Relaxed structures: Pa-3 CuS2(110) on Fm-3m Li2Te(110)

2 cells of CuS2(110) on 3 of Li2Te(110), with [1-10] along [1-1-2]; the film is strained by −2.5% and −2.5% in the plane and +2.9% along its normal. The learned potential PET-MAD placed the film on the substrate, for up to three pairs of terminations. DFT then relaxed up to 6 Å on each side of the interface, with the rest of the substrate held and the rest of the film rigid, and the same atoms of each slab alone.

The interface (24 Cu, 48 Li, 48 S and 24 Te atoms), relaxed in r2SCAN+rVV10:
144
Lattice="4.5849 6.484 0 -9.1698 6.484 0 0 0 43.2" pbc="T T F"
Te -2.284 3.242 6.757
Te -6.869 9.726 6.757
Te -2.284 9.726 6.757
Li 0.009 1.809 6.929
Li -4.578 4.674 6.931
Li 0.007 4.674 6.931
Li -4.576 8.293 6.929
Li 0.009 8.293 6.929
Li -4.578 11.158 6.931
Li -2.291 1.647 9.035
Li -2.292 4.837 9.03
Li 2.293 4.837 9.03
Te -9.167 6.484 9.018
Te -4.582 6.484 9.018
Te 0.003 6.484 9.018
Li -6.876 8.131 9.035
Li -2.291 8.131 9.035
Li -2.292 11.321 9.03
Li 0 1.621 11.325
Te -2.292 3.242 11.325
Te 2.292 3.242 11.325
Li -4.585 4.863 11.325
Li 0 4.863 11.325
Li -4.585 8.105 11.325
Li 0 8.105 11.325
Te -2.292 9.726 11.325
Li -4.585 11.347 11.325
Te 0 0 13.618
Li -2.292 1.621 13.618
Li -6.877 4.863 13.618
Li -2.292 4.863 13.618
Li 2.292 4.863 13.618
Te -4.585 6.484 13.618
Te 0 6.484 13.618
Li -6.877 8.105 13.618
Li -2.292 8.105 13.618
Li 0 1.621 15.91
Te -2.292 3.242 15.91
Te 2.292 3.242 15.91
Li -4.585 4.863 15.91
Li 0 4.863 15.91
Li -4.585 8.105 15.91
Li 0 8.105 15.91
Te -2.292 9.726 15.91
Li -4.585 11.347 15.91
Te 0 0 18.203
Li -2.292 1.621 18.203
Li -6.877 4.863 18.203
Li -2.292 4.863 18.203
Li 2.292 4.863 18.203
Te -4.585 6.484 18.203
Te 0 6.484 18.203
Li -6.877 8.105 18.203
Li -2.292 8.105 18.203
Li -4.597 4.627 20.291
Li -4.649 8.327 20.265
Li 0.025 8.144 20.447
Li -0.02 1.554 20.547
Te -2.259 3.207 20.505
Te 2.255 3.291 20.513
Li -0.044 4.867 20.467
Te -2.307 9.681 20.456
Li -4.542 11.362 20.475
Te -4.406 6.438 22.286
Te -0.056 6.636 22.646
Li -6.882 7.974 22.551
Te -4.418 12.805 22.736
Li -2.065 4.819 22.806
Li 2.237 4.968 22.793
Li -2.314 8.128 22.873
Li -2.416 11.042 22.876
Li 2.45 7.832 23.055
S -1.012 3.007 24.29
S -5.716 6.04 24.371
S -2.755 9.855 25.02
S 2.086 4.681 25.203
S 1.982 6.719 25.341
Cu -0.293 7.21 25.306
S -2.575 7.818 25.256
Cu -2.591 4.036 25.479
Cu -7.284 7.338 25.451
Cu -4.907 10.508 25.477
S 0.09 2.178 25.872
S -4.421 5.248 25.864
S -0.967 5.323 26.527
S -5.553 8.548 26.488
Cu 0.856 4.022 27.247
S -0.154 8.591 27.238
Cu -1.446 10.539 27.198
S -7.366 6.01 27.312
Cu -3.729 7.269 27.28
Cu 3.154 7.332 27.256
S -4.698 11.854 27.333
S -2.835 2.765 27.37
S -6.524 9.247 28.132
S -1.925 6.015 28.167
S 1.492 6.007 28.53
S -3.075 9.29 28.526
S -0.327 1.432 29.315
S -0.289 3.447 29.341
S -4.905 4.681 29.333
S -4.854 6.695 29.338
Cu -2.601 4.063 29.4
Cu -7.175 7.303 29.369
Cu -0.319 7.323 29.366
Cu -4.891 10.563 29.368
S 2.45 5.362 30.175
S -2.135 8.604 30.175
S 1.307 8.611 30.635
S -3.278 11.853 30.635
Cu 0.818 4.075 31.397
S -2.409 5.345 31.435
S -0.528 6.053 31.443
Cu -3.767 7.317 31.397
Cu 3.133 7.329 31.428
S -6.994 8.588 31.435
S -5.113 9.296 31.443
Cu -1.452 10.571 31.428
S 0.361 9.287 32.289
S -4.224 12.529 32.289
S -0.783 2.81 32.66
S -5.368 6.052 32.66
S 1.968 4.68 33.41
S 1.905 6.697 33.444
S -2.617 7.922 33.41
S -2.68 9.939 33.444
Cu -2.523 4.067 33.58
Cu -7.108 7.309 33.58
Cu -0.353 7.326 33.558
Cu -4.938 10.568 33.558
S 0.227 2.118 34.298
S -4.358 5.36 34.298
S -0.979 5.426 34.976
S -5.563 8.668 34.976
Cu 3.163 7.356 35.185
Cu -1.422 10.598 35.185
Cu 0.881 4.031 35.317
Cu -3.704 7.273 35.317
S -2.794 2.7 35.63
S -7.379 5.942 35.63
S -0.165 8.697 35.583
S -4.75 11.939 35.583
S -2.066 6.24 36.493
S -6.651 9.482 36.493

The strained slab of Pa-3 CuS2(110) alone (24 Cu and 48 S atoms), relaxed in r2SCAN+rVV10:
72
Lattice="4.5849 6.484 0 -9.1698 6.484 0 0 0 25.6" pbc="T T F"
S -1.022 2.793 6.711
S -5.607 6.035 6.711
S 2.071 4.68 7.562
S 1.871 6.693 7.626
S -2.514 7.922 7.562
S -2.714 9.935 7.626
Cu -2.534 4.02 7.84
Cu -7.119 7.262 7.84
Cu -0.346 7.25 8
Cu -4.931 10.492 8
S 0.109 2.051 8.232
S -4.476 5.293 8.232
S -0.961 5.266 8.892
S -5.545 8.508 8.892
Cu 0.882 3.98 9.629
Cu -3.703 7.222 9.629
Cu 3.11 7.32 9.659
Cu -1.475 10.562 9.659
S -2.793 2.776 9.78
S -7.378 6.018 9.78
S -0.128 8.642 9.765
S -4.713 11.884 9.765
S -1.933 5.987 10.533
S -6.518 9.229 10.533
S 1.498 5.998 10.913
S -3.087 9.24 10.913
S -0.321 1.422 11.739
S -0.279 3.438 11.739
S -4.906 4.664 11.739
S -4.864 6.68 11.739
Cu -2.588 4.046 11.795
Cu -7.173 7.288 11.795
Cu -0.324 7.293 11.784
Cu -4.909 10.535 11.784
S 2.448 5.337 12.578
S -2.137 8.579 12.578
S 1.305 8.585 13.038
S -3.28 11.827 13.038
Cu 0.816 4.049 13.801
S -2.412 5.32 13.838
S -0.53 6.028 13.846
Cu -3.769 7.291 13.801
Cu 3.13 7.303 13.832
S -6.997 8.562 13.838
S -5.115 9.27 13.846
Cu -1.455 10.545 13.832
S 0.359 9.261 14.693
S -4.226 12.503 14.693
S -0.785 2.784 15.063
S -5.37 6.026 15.063
S 1.966 4.654 15.813
S 1.902 6.671 15.847
S -2.619 7.896 15.813
S -2.682 9.913 15.847
Cu -2.525 4.041 15.983
Cu -7.11 7.283 15.983
Cu -0.356 7.3 15.962
Cu -4.941 10.542 15.962
S 0.225 2.093 16.702
S -4.36 5.335 16.702
S -0.981 5.4 17.38
S -5.566 8.642 17.38
Cu 3.161 7.33 17.589
Cu -1.424 10.572 17.589
Cu 0.879 4.005 17.721
Cu -3.706 7.247 17.721
S -2.797 2.674 18.034
S -7.381 5.917 18.034
S -0.168 8.671 17.986
S -4.753 11.913 17.986
S -2.069 6.215 18.897
S -6.654 9.457 18.897
